Relaxed structures from a DFT study of gaseous B(OiPr)2; name: diisopropoxoboron

They can include metastable forms and fragments. An ion may have rearranged or come apart. Learned potentials proposed many of the starting structures.

The neutral form of B(OiPr)2 (1 B, 6 C, 14 H and 2 O atoms, doublet), relaxed in ωB97X-D3(BJ):
23
pbc="F F F"
B 0.1 0.017 -0.236
C -2.385 2.362 -0.7
C -1.991 0.944 -1.085
C -3.188 0.025 -1.279
O -1.173 0.402 -0.033
H -1.491 2.99 -0.567
H -3.015 2.813 -1.483
H -2.95 2.358 0.245
H -1.393 0.967 -2.012
H -3.842 0.407 -2.079
H -2.859 -0.989 -1.551
H -3.774 -0.039 -0.348
C 2.313 -2.381 0.886
C 2.215 -0.896 0.569
C 3.104 -0.037 1.455
O 0.851 -0.484 0.763
H 1.653 -2.963 0.226
H 2.013 -2.568 1.929
H 3.346 -2.737 0.749
H 2.48 -0.729 -0.49
H 4.161 -0.324 1.335
H 3 1.026 1.193
H 2.824 -0.164 2.512

The cation of B(OiPr)2 (1 B, 6 C, 14 H and 2 O atoms, charge +1, singlet), relaxed in ωB97X-D3(BJ):
23
pbc="F F F"
B -0.508 0.293 0.277
C -2.681 -0.062 -2.251
C -1.591 -0.94 -1.683
C -0.275 -0.915 -2.426
O -1.342 -0.477 -0.265
H -2.959 -0.448 -3.243
H -2.334 0.976 -2.373
H -3.576 -0.077 -1.615
H -1.946 -1.967 -1.522
H 0.48 -1.547 -1.934
H -0.43 -1.31 -3.441
H 0.105 0.116 -2.526
C 2.074 -0.431 1.448
C 1.515 0.955 1.684
C 1.146 1.276 3.113
O 0.254 1.104 0.864
H 2.286 -0.606 0.382
H 3.023 -0.532 1.995
H 1.388 -1.206 1.827
H 2.159 1.731 1.251
H 0.679 2.268 3.189
H 2.066 1.283 3.718
H 0.466 0.518 3.53

The anion of B(OiPr)2 (1 B, 6 C, 14 H and 2 O atoms, charge -1, singlet), relaxed in ωB97X-D3(BJ):
23
pbc="F F F"
B 0.136 -0.199 -0.549
C -1.874 2.527 -1.259
C -1.897 1.002 -1.158
C -3.287 0.469 -0.812
O -0.981 0.586 -0.174
H -0.862 2.864 -1.533
H -2.588 2.889 -2.021
H -2.136 2.981 -0.288
H -1.583 0.577 -2.131
H -4.034 0.779 -1.564
H -3.261 -0.631 -0.77
H -3.606 0.842 0.177
C 1.837 -2.46 1.461
C 2.03 -1.202 0.614
C 3.205 -0.355 1.1
O 0.853 -0.431 0.649
H 0.997 -3.049 1.061
H 1.599 -2.188 2.504
H 2.745 -3.089 1.458
H 2.218 -1.505 -0.434
H 4.148 -0.931 1.088
H 3.32 0.526 0.45
H 3.022 0 2.129
